Relaxed structures from a DFT study of the (109)[010] symmetric tilt grain boundary in C11b WSi2

They can include metastable forms and reference structures, such as a clean host or a free molecule. Learned potentials proposed many of the starting structures, and made any amorphous part.

One form of the boundary (60 Si and 30 W atoms), relaxed in r2SCAN:
90
Lattice="3.2116 0 0 -1.6058 14.9696 0 0 0 25.7562" pbc="T T T"
Si 1.606 0.879 0.012
Si 0 5.886 0.069
Si 0 12.721 0.819
Si 0 2.786 0.875
W 1.606 7.77 0.852
W 1.606 4.672 1.71
Si 0 9.631 1.698
Si 1.606 14.619 1.674
W 1.606 1.553 2.512
Si 1.606 11.501 2.522
Si 0 6.563 2.576
W 0 13.424 3.342
Si 0 3.473 3.351
Si 1.606 8.479 3.508
Si 0 0.329 4.107
W 0 10.398 4.155
Si 1.606 5.344 4.334
Si 1.606 2.269 5.02
Si 1.606 12.162 5.022
W 0 7.2 5.094
Si 0 14.522 5.716
W 0 4.006 5.853
Si 0 9.426 6.484
Si 1.606 7.483 6.989
Si 0 2.016 7.126
W 0 12.258 7.056
Si 0 5.604 7.731
W 1.606 0.394 8.016
Si 1.606 10.547 7.957
W 1.606 3.557 8.607
Si 1.606 13.509 8.668
Si 0 8.624 8.825
W 1.606 6.732 9.439
Si 0 1.669 9.562
Si 0 11.699 9.594
Si 0 4.791 10.261
W 1.606 9.786 10.417
Si 0 14.729 10.427
Si 1.606 2.922 11.181
Si 0 7.895 11.24
W 1.606 12.857 11.246
Si 1.606 5.993 12.041
W 0 1.022 12.063
Si 0 10.984 12.093
W 0 4.127 12.842
Si 1.606 9.083 12.947
Si 0 14.091 12.89
Si 1.606 2.248 13.697
W 0 7.2 13.73
Si 1.606 12.184 13.754
Si 0 0.351 14.553
Si 1.606 5.339 14.576
W 0 10.297 14.588
Si 0 3.469 15.4
W 0 13.416 15.39
Si 1.606 8.407 15.454
W 1.606 1.546 16.22
Si 1.606 11.496 16.229
Si 0 6.49 16.386
W 1.606 4.572 17.033
Si 1.606 14.64 16.985
Si 0 9.626 17.212
Si 0 2.807 17.901
Si 0 12.701 17.898
W 1.606 7.77 17.972
Si 1.606 0.448 18.594
W 1.606 10.964 18.731
Si 1.606 5.543 19.362
W 1.606 2.712 19.934
Si 0 7.487 19.867
Si 1.606 12.954 20.004
Si 1.606 9.365 20.61
Si 0 4.423 20.835
W 0 14.576 20.894
Si 0 1.461 21.547
W 0 11.412 21.485
Si 1.606 6.346 21.703
W 0 8.238 22.317
Si 1.606 13.3 22.44
Si 1.606 3.27 22.472
Si 1.606 10.178 23.14
Si 1.606 0.241 23.305
W 0 5.184 23.296
W 0 2.113 24.124
Si 1.606 7.075 24.118
Si 0 12.047 24.059
Si 0 8.977 24.919
W 1.606 13.948 24.941
Si 1.606 3.985 24.971
W 1.606 10.842 25.721

One form of the boundary (60 Si and 30 W atoms), relaxed in r2SCAN:
90
Lattice="3.2116 0 0 -1.6058 14.9696 0 0 0 25.7553" pbc="T T T"
W 0.803 9.598 0.025
Si -0.803 14.56 0.019
Si 2.409 1.492 0.82
W 0.803 6.463 0.842
Si -0.803 11.47 0.872
W 0.803 3.358 1.621
Si -0.803 8.364 1.669
Si 0.803 13.371 1.726
W 0.803 0.285 2.509
Si 2.409 5.237 2.476
Si 0.803 10.271 2.532
Si 0.803 7.134 3.331
Si 2.409 2.146 3.355
W -0.803 12.157 3.367
Si 0.803 4.017 4.178
W -0.803 9.038 4.169
Si 0.803 14.048 4.233
W 2.409 5.939 4.999
Si 0.803 10.958 5.008
Si 0.803 0.995 5.165
W 2.409 2.913 5.811
Si 0.803 7.814 5.763
Si -0.803 12.829 5.991
Si 0.803 4.678 6.679
Si -0.803 9.754 6.677
W 0.803 14.685 6.751
Si 2.409 7.036 7.372
W 0.803 11.49 7.51
Si 2.409 1.941 8.141
Si -0.803 14.968 8.646
W 2.409 4.773 8.713
Si 0.803 9.5 8.782
Si 0.803 13.089 9.388
Si 0.803 3.062 9.613
W -0.803 7.879 9.672
Si 0.803 6.024 10.325
W -0.803 11.042 10.263
Si 2.409 1.139 10.481
W -0.803 14.216 11.095
Si 0.803 9.154 11.219
Si 2.409 4.214 11.251
Si 0.803 12.276 11.917
W 0.803 2.301 12.074
Si 2.409 7.244 12.083
Si -0.803 10.407 12.837
Si 2.409 0.41 12.896
W 0.803 5.371 12.902
Si 2.409 3.499 13.75
W 0.803 8.506 13.72
Si -0.803 13.478 13.697
Si 2.409 6.606 14.546
W 0.803 11.612 14.499
Si 0.803 1.598 14.604
Si 0.803 4.699 15.41
Si -0.803 9.733 15.353
W 0.803 14.684 15.386
W 2.409 2.812 16.245
Si 0.803 7.835 16.209
Si -0.803 12.823 16.233
W 2.409 5.931 17.046
Si 0.803 0.922 17.111
Si 0.803 10.953 17.056
Si 0.803 4.011 17.885
W -0.803 9.031 17.877
Si 0.803 13.975 18.042
Si 0.803 7.155 18.641
W -0.803 12.056 18.689
Si 2.409 2.141 18.869
W 0.803 0.285 19.628
Si 2.409 5.216 19.554
Si 0.803 10.292 19.557
Si -0.803 7.933 20.25
W 0.803 3.479 20.388
Si -0.803 13.028 21.018
Si 2.409 0.002 21.524
W -0.803 10.197 21.59
Si 0.803 5.469 21.66
Si 0.803 1.881 22.265
W 2.409 7.091 22.55
Si 0.803 11.908 22.491
W 2.409 3.928 23.14
Si 0.803 8.946 23.203
Si -0.803 13.831 23.359
W 2.409 0.753 23.973
Si 0.803 5.816 24.096
Si -0.803 10.755 24.128
Si 0.803 2.694 24.795
Si -0.803 7.726 24.961
W 0.803 12.669 24.952
Si 2.409 4.563 25.714

One form of the boundary (120 Si and 60 W atoms), relaxed in r2SCAN:
180
Lattice="6.4232 0 0 -1.6058 14.9696 0 0 0 25.752" pbc="T T T"
Si 2.408 1.594 0.006
Si 5.62 1.595 0.007
Si 0.803 6.603 0.062
Si 4.015 6.604 0.074
W -0.806 11.608 0.116
W 2.412 11.608 0.116
Si 0.803 3.495 0.861
Si 4.014 3.496 0.861
W -0.807 8.501 0.898
W 2.412 8.501 0.898
Si 0.803 13.474 0.915
Si 4.014 13.474 0.916
Si 0.803 0.406 1.713
Si 4.014 0.407 1.713
W 2.406 5.368 1.71
W 5.622 5.368 1.71
Si 0.803 10.401 1.782
Si 4.014 10.404 1.779
W 2.405 2.296 2.534
W 5.623 2.296 2.534
Si 0.803 7.238 2.522
Si 4.014 7.238 2.55
Si -0.804 12.272 2.695
Si 2.41 12.272 2.695
Si 4.014 4.204 3.349
Si 0.803 4.215 3.366
Si -0.814 9.148 3.401
Si 2.42 9.148 3.401
W 0.802 14.215 3.516
W 4.016 14.216 3.515
Si 0.803 1.135 4.131
Si 4.014 1.137 4.124
Si 2.407 6.015 4.293
Si 5.622 6.015 4.293
W 0.803 11.041 4.349
W 4.014 11.042 4.354
W 0.803 7.869 4.918
Si 2.384 3.053 4.995
Si 5.645 3.053 4.995
W 4.014 7.87 4.985
Si -0.803 13.087 5.218
Si 2.409 13.09 5.22
Si -0.788 9.495 5.838
Si 2.394 9.496 5.837
W 4.015 4.735 5.854
Si 5.62 -0.001 5.965
W 0.803 4.78 5.952
Si 0.803 14.968 5.965
Si 0.803 1.945 6.486
Si 4.015 1.94 6.456
W -0.798 11.494 7.097
W 2.404 11.497 7.098
Si 4.014 6.828 7.248
Si 0.803 7.217 7.24
Si 2.493 4.686 7.933
Si 5.536 4.686 7.933
Si 4.014 9.752 7.891
W -0.804 14.688 7.86
W 2.409 14.693 7.861
Si 0.803 9.767 7.966
Si 0.803 12.835 8.621
Si 4.014 12.831 8.615
W 0.803 2.92 8.804
W 4.015 2.91 8.8
Si -0.815 7.816 8.851
Si 2.421 7.816 8.851
Si 2.401 0.999 9.447
Si 5.628 0.999 9.448
W 0.803 5.932 9.562
Si -0.804 10.963 9.6
Si 2.41 10.964 9.6
W 4.014 5.955 9.666
Si 2.415 4.022 10.433
Si 5.614 4.022 10.433
W 4.014 9.043 10.416
Si -0.804 14.05 10.377
Si 2.409 14.053 10.376
W 0.803 9.038 10.464
W 0.803 12.161 11.241
W 4.015 12.159 11.242
Si 0.803 2.152 11.252
Si 4.014 2.151 11.26
Si 2.4 7.139 11.284
Si 5.629 7.139 11.284
W 2.409 0.29 12.101
W 5.62 0.289 12.101
Si 0.803 5.237 12.132
Si 4.014 5.241 12.147
Si -0.802 10.275 12.078
Si 2.408 10.275 12.078
Si 0.803 8.365 12.95
Si 4.015 8.367 12.938
Si -0.803 13.375 12.883
Si 2.409 13.376 12.882
W 2.406 3.362 12.992
W 5.623 3.362 12.992
Si 0.803 11.473 13.737
Si 4.015 11.475 13.737
Si 0.803 1.496 13.792
Si 4.015 1.496 13.791
W 2.405 6.469 13.774
W 5.624 6.468 13.774
W -0.805 9.602 14.586
W 2.411 9.602 14.586
Si 0.803 14.563 14.589
Si 4.015 14.563 14.589
Si 0.803 4.566 14.655
Si 4.015 4.569 14.658
Si 0.803 7.731 15.426
Si 4.015 7.732 15.398
W -0.806 12.673 15.41
W 2.412 12.674 15.41
Si 2.407 2.697 15.571
Si 5.622 2.697 15.571
Si 0.803 10.766 16.225
Si 4.015 10.755 16.242
Si 2.398 5.822 16.277
Si 5.631 5.821 16.277
W 0.802 0.753 16.391
W 4.016 0.755 16.392
Si 0.803 13.833 17
Si 4.014 13.835 17.007
W 0.803 3.927 17.23
W 4.015 3.929 17.225
Si -0.804 8.954 17.169
Si 2.411 8.954 17.169
W 4.014 7.101 17.794
W 0.803 7.099 17.861
Si -0.827 11.917 17.871
Si 2.433 11.917 17.871
Si 2.409 1.88 18.096
Si 5.621 1.883 18.094
Si 2.424 5.473 18.713
Si 5.606 5.475 18.714
W 0.803 10.235 18.73
Si 0.803 0.001 18.841
Si 4.015 0.002 18.841
W 4.015 10.19 18.828
Si 0.803 13.03 19.332
Si 4.015 13.025 19.362
W 2.414 3.473 19.974
W 5.615 3.475 19.973
Si 4.014 7.753 20.116
Si 0.803 8.142 20.124
W 2.408 0.277 20.737
W 5.621 0.282 20.736
Si 0.804 5.218 20.767
Si 4.014 5.203 20.842
Si -0.718 10.283 20.809
Si 2.325 10.284 20.809
Si 0.803 2.138 21.491
Si 4.014 2.135 21.497
Si 2.396 7.154 21.727
Si 5.633 7.154 21.727
W 4.015 12.049 21.68
W 0.803 12.059 21.676
Si -0.81 13.97 22.324
Si 2.416 13.971 22.323
W 4.014 9.037 22.438
Si 2.407 4.006 22.476
Si 5.622 4.007 22.476
W 0.803 9.014 22.542
Si 2.408 0.917 23.252
Si 5.621 0.919 23.253
W 0.803 5.927 23.292
W 4.015 5.931 23.34
Si -0.797 10.947 23.309
Si 2.402 10.947 23.309
W 0.803 2.811 24.118
W 4.015 2.808 24.117
Si 0.803 12.818 24.136
Si 4.014 12.818 24.128
Si -0.812 7.83 24.16
Si 2.418 7.83 24.16
Si 2.409 4.695 24.954
Si 5.62 4.695 24.954
Si 0.803 9.729 25.023
Si 4.015 9.732 25.008
W -0.803 14.68 24.977
W 2.408 14.68 24.977

One form of the boundary (60 Si and 30 W atoms), relaxed in r2SCAN:
90
Lattice="3.2116 0 0 -1.6058 14.9696 0 0 0 25.6416" pbc="T T T"
W 0.803 11.682 0.06
Si 2.409 3.568 0.791
W 0.803 8.557 0.835
Si -0.803 13.544 0.861
W 0.803 5.438 1.634
Si 2.409 0.477 1.659
Si -0.803 10.473 1.708
W 0.803 2.381 2.487
Si 2.409 7.329 2.453
Si 0.803 12.333 2.625
Si 2.409 4.257 3.295
Si 0.803 9.249 3.316
W -0.803 14.285 3.447
Si 2.409 1.201 4.072
Si 0.803 6.077 4.14
W -0.803 11.1 4.258
W -0.803 7.903 4.902
Si 0.803 3.116 4.975
Si 0.803 13.128 5.135
Si 0.803 9.555 5.758
W 2.409 4.909 5.89
Si -0.803 14.956 5.895
Si 2.409 1.92 6.398
Si 0.803 6.901 6.603
W 0.803 11.534 7
Si -0.803 9.758 7.747
W 0.803 14.665 7.773
Si 0.803 4.603 7.9
Si -0.803 12.81 8.532
W 2.409 2.844 8.709
Si 0.803 7.688 8.737
Si 0.803 0.94 9.368
W 2.409 5.82 9.541
Si 0.803 10.916 9.462
W -0.803 8.963 10.239
Si 0.803 13.993 10.281
Si 0.803 3.947 10.352
W -0.803 12.092 11.132
Si 2.409 2.076 11.162
Si 0.803 7.055 11.154
Si 0.803 10.201 11.925
W 0.803 0.216 11.999
Si 2.409 5.167 12.015
Si -0.803 8.296 12.794
Si 0.803 13.299 12.774
W 0.803 3.288 12.88
Si -0.803 11.402 13.612
Si 2.409 1.425 13.682
W 0.803 6.413 13.656
Si 2.409 4.497 14.529
W 0.803 9.532 14.455
Si -0.803 14.492 14.48
Si -0.803 7.641 15.274
W 0.803 12.589 15.308
Si 0.803 2.637 15.445
Si 0.803 5.721 16.137
Si -0.803 10.712 16.116
W 2.409 0.685 16.268
Si -0.803 13.769 16.892
Si 0.803 8.892 16.961
W 2.409 3.869 17.079
W 2.409 7.067 17.723
Si 0.803 11.853 17.796
Si 0.803 1.841 17.956
Si 0.803 5.414 18.579
Si 2.409 0.014 18.716
W -0.803 10.061 18.711
Si -0.803 13.049 19.219
Si 0.803 8.069 19.424
W 0.803 3.436 19.821
W 0.803 0.304 20.594
Si 2.409 5.211 20.568
Si 0.803 10.367 20.721
Si 2.409 2.16 21.352
W -0.803 12.125 21.529
Si 0.803 7.282 21.557
Si 0.803 14.029 22.189
Si 0.803 4.054 22.283
W -0.803 9.15 22.362
Si 0.803 0.977 23.102
W 2.409 6.007 23.06
Si 0.803 11.023 23.172
W 2.409 2.878 23.953
Si 0.803 7.915 23.975
Si -0.803 12.894 23.983
Si 0.803 4.769 24.746
Si -0.803 9.802 24.836
W 0.803 14.753 24.82
Si 0.803 1.671 25.595
Si 2.409 6.674 25.615

One form of the boundary (60 Si and 30 W atoms), relaxed in r2SCAN:
90
Lattice="3.2116 0 0 -1.6058 14.9696 0 0 0 25.685" pbc="T T T"
Si 0 0.837 0.057
Si 1.606 5.819 0.064
Si 1.606 12.684 0.835
Si 1.606 2.732 0.926
W 0 7.709 0.85
W 0 4.62 1.73
Si 1.606 9.591 1.668
Si 0 14.569 1.708
Si 0 11.488 2.483
W 0 1.496 2.626
Si 1.606 6.49 2.571
W 1.606 13.318 3.322
Si 1.606 3.443 3.403
Si 0 8.392 3.386
Si 1.606 0.224 4.136
W 1.606 10.315 4.149
Si 0 5.332 4.334
Si 0 12.127 4.979
Si 0 2.285 5.125
W 1.606 7.235 5.085
Si 0 9.318 5.782
W 1.606 4.065 5.872
Si 0 14.403 6.275
Si 0 7.368 7.035
W 1.606 12.436 6.968
Si 1.606 2.076 7.116
Si 1.606 5.587 7.8
Si 0 10.536 7.83
W 0 0.429 7.979
W 0 3.598 8.633
Si 1.606 8.699 8.721
Si 0 13.546 8.728
W 0 6.768 9.455
Si 1.606 11.703 9.539
Si 1.606 1.74 9.566
Si 1.606 4.832 10.273
W 0 9.854 10.387
Si 1.606 14.788 10.421
Si 0 2.962 11.172
Si 1.606 7.968 11.183
W 0 12.91 11.242
W 1.606 1.053 12.05
Si 0 6.056 12.012
Si 1.606 11.037 12.069
W 1.606 4.177 12.825
Si 0 9.15 12.906
Si 1.606 14.133 12.899
Si 0 2.286 13.678
W 1.606 7.26 13.693
Si 0 12.238 13.769
Si 0 5.378 14.51
Si 1.606 0.4 14.55
W 1.606 10.349 14.573
Si 1.606 3.482 15.326
Si 0 8.48 15.413
W 1.606 13.473 15.468
W 0 1.652 16.164
Si 1.606 6.578 16.228
Si 0 11.527 16.245
W 0 4.655 16.991
Si 0 14.746 16.979
Si 1.606 9.637 17.177
Si 1.606 2.843 17.821
W 0 7.735 17.927
Si 1.606 12.685 17.968
Si 1.606 5.651 18.625
W 0 10.905 18.714
Si 1.606 0.566 19.118
W 0 2.534 19.811
Si 1.606 7.602 19.877
Si 0 12.894 19.959
Si 0 9.382 20.642
Si 1.606 4.433 20.673
W 1.606 14.54 20.822
W 1.606 11.372 21.476
Si 1.606 1.423 21.571
Si 0 6.271 21.563
W 1.606 8.202 22.297
Si 0 3.266 22.382
Si 0 13.229 22.409
Si 0 10.138 23.116
W 1.606 5.116 23.229
Si 0 0.182 23.263
Si 0 7.001 24.026
Si 1.606 12.008 24.015
W 1.606 2.059 24.084
Si 0 3.932 24.912
Si 1.606 8.913 24.855
W 0 13.916 24.892
W 0 10.792 25.667

The cleaved cell (60 Si and 30 W atoms), relaxed in r2SCAN:
90
Lattice="3.2116 0 0 -1.6058 14.9696 0 0 0 38.6416" pbc="T T F"
Si 0.785 1.439 6.745
W 0.785 11.579 6.753
Si 0.785 4.626 7.516
Si -0.821 9.789 7.46
W 0.785 14.618 7.583
Si 0.785 7.788 8.23
Si -0.821 12.762 8.235
W 2.391 2.762 8.327
W 2.391 5.872 9.121
Si 0.785 10.904 9.115
Si 0.785 0.858 9.156
W -0.821 8.98 9.943
Si 0.785 3.989 9.954
Si 0.785 13.949 9.973
Si 0.785 7.085 10.744
Si 2.391 2.106 10.813
W -0.821 12.093 10.825
Si 2.391 5.203 11.624
Si 0.785 10.192 11.594
W 0.785 0.228 11.7
Si -0.821 8.294 12.444
W 0.785 3.307 12.511
Si 0.785 13.298 12.458
Si 2.391 1.442 13.344
W 0.785 6.411 13.297
Si -0.821 11.396 13.286
W 0.785 9.53 14.129
Si 2.391 4.513 14.164
Si -0.821 14.498 14.155
Si 2.391 7.64 14.924
W 0.785 12.592 14.987
Si 0.785 2.642 15.101
Si 0.785 5.732 15.787
Si -0.821 10.712 15.785
W 2.391 0.697 15.936
Si 0.785 8.889 16.623
Si -0.821 13.775 16.559
W 2.391 3.875 16.739
W 2.391 7.065 17.382
Si 0.785 11.852 17.464
Si 0.785 1.845 17.625
Si 0.785 5.417 18.236
Si 2.391 0.022 18.376
W -0.821 10.054 18.381
Si -0.821 13.062 18.877
Si 0.785 8.065 19.092
W 0.785 3.446 19.487
W 0.785 0.32 20.247
Si 2.391 5.218 20.24
Si 0.785 10.364 20.379
Si 2.391 2.171 21.027
Si 0.785 7.268 21.227
W -0.821 12.127 21.168
Si 0.785 14.037 21.839
Si 0.785 4.059 21.966
W -0.821 9.136 22.008
W 2.391 6.009 22.73
Si 0.785 0.991 22.762
Si 0.785 11.015 22.816
W 2.391 2.887 23.628
Si 0.785 7.909 23.649
Si -0.821 12.895 23.621
Si 0.785 4.772 24.445
W 0.785 14.772 24.441
Si -0.821 9.791 24.491
Si 0.785 1.677 25.279
Si 2.391 6.68 25.314
W 0.785 11.666 25.312
Si -0.821 13.553 26.106
Si 2.391 3.578 26.16
W 0.785 8.569 26.158
Si 2.391 0.483 26.961
W 0.785 5.472 26.955
Si -0.821 10.481 27.001
Si 2.391 7.371 27.826
Si 0.785 12.348 27.822
W 0.785 2.354 27.855
W -0.821 14.246 28.588
Si 2.391 4.229 28.665
Si 0.785 9.265 28.68
Si 2.391 1.092 29.494
Si 0.785 6.126 29.464
W -0.821 11.172 29.497
W -0.821 8.021 30.316
Si 0.785 13.133 30.291
Si 0.785 3.104 30.425
Si 0.785 0.039 31.12
W 2.391 4.965 31.051
Si 0.785 9.9 31.085
Si 0.785 6.719 31.897

The cleaved cell (60 Si and 30 W atoms), relaxed in r2SCAN:
90
Lattice="3.2116 0 0 -1.6058 14.9696 0 0 0 38.6416" pbc="T T F"
Si -0.785 13.376 6.326
Si 0.821 1.575 7.145
W 0.821 11.613 7.168
Si -0.785 9.755 7.858
W 0.821 14.664 7.925
Si 0.821 4.642 7.975
Si 0.821 7.764 8.663
W 2.427 2.786 8.79
Si -0.785 12.77 8.755
Si 0.821 10.878 9.546
Si 0.821 0.91 9.574
W 2.427 5.878 9.584
Si 0.821 4.012 10.417
W -0.785 8.994 10.369
Si 0.821 14.002 10.403
Si 0.821 7.097 11.185
Si 2.427 2.127 11.259
W -0.785 12.115 11.252
Si 0.821 10.212 12.025
W 0.821 0.239 12.113
Si 2.427 5.219 12.074
Si -0.785 8.308 12.88
Si 0.821 13.311 12.887
W 0.821 3.321 12.959
W 0.821 6.431 13.739
Si -0.785 11.411 13.721
Si 2.427 1.46 13.779
Si 2.427 4.528 14.609
W 0.821 9.548 14.56
Si -0.785 14.515 14.588
Si -0.785 7.657 15.362
W 0.821 12.61 15.413
Si 0.821 2.66 15.539
Si 0.821 5.749 16.228
Si -0.785 10.729 16.218
W 2.427 0.711 16.366
Si -0.785 13.79 16.992
Si 0.821 8.907 17.058
W 2.427 3.892 17.177
W 2.427 7.084 17.819
Si 0.821 11.873 17.898
Si 0.821 1.862 18.058
Si 0.821 5.435 18.675
Si 2.427 0.038 18.812
W -0.785 10.077 18.813
Si -0.785 13.077 19.313
Si 0.821 8.09 19.526
W 0.821 3.459 19.92
W 0.821 0.331 20.684
Si 2.427 5.232 20.672
Si 0.821 10.392 20.813
Si 2.427 2.183 21.462
W -0.785 12.15 21.609
Si 0.821 7.293 21.657
Si 0.821 14.056 22.286
Si 0.821 4.073 22.396
W -0.785 9.164 22.437
Si 0.821 1.001 23.207
W 2.427 6.033 23.153
Si 0.821 11.041 23.256
W 2.427 2.904 24.055
Si 0.821 7.934 24.074
Si -0.785 12.92 24.071
Si 0.821 4.793 24.865
Si -0.785 9.822 24.924
W 0.821 14.785 24.891
Si 0.821 1.689 25.722
Si 2.427 6.701 25.73
W 0.821 11.694 25.762
Si 2.427 3.599 26.57
W 0.821 8.589 26.579
Si -0.785 13.594 26.585
Si 2.427 0.492 27.437
W 0.821 5.502 27.368
Si -0.785 10.492 27.428
W 0.821 2.387 28.25
Si -0.785 7.384 28.243
Si 0.821 12.38 28.261
Si 2.427 4.265 29.064
Si 0.821 9.266 29.097
W -0.785 14.255 29.076
Si 0.821 6.148 29.876
W -0.785 11.15 29.909
Si 2.427 1.172 29.952
W -0.785 8.035 30.738
Si 0.821 13.019 30.685
Si 0.821 3.141 30.75
W 2.427 4.984 31.46
Si 0.821 9.913 31.525
Si 0.821 6.735 32.316
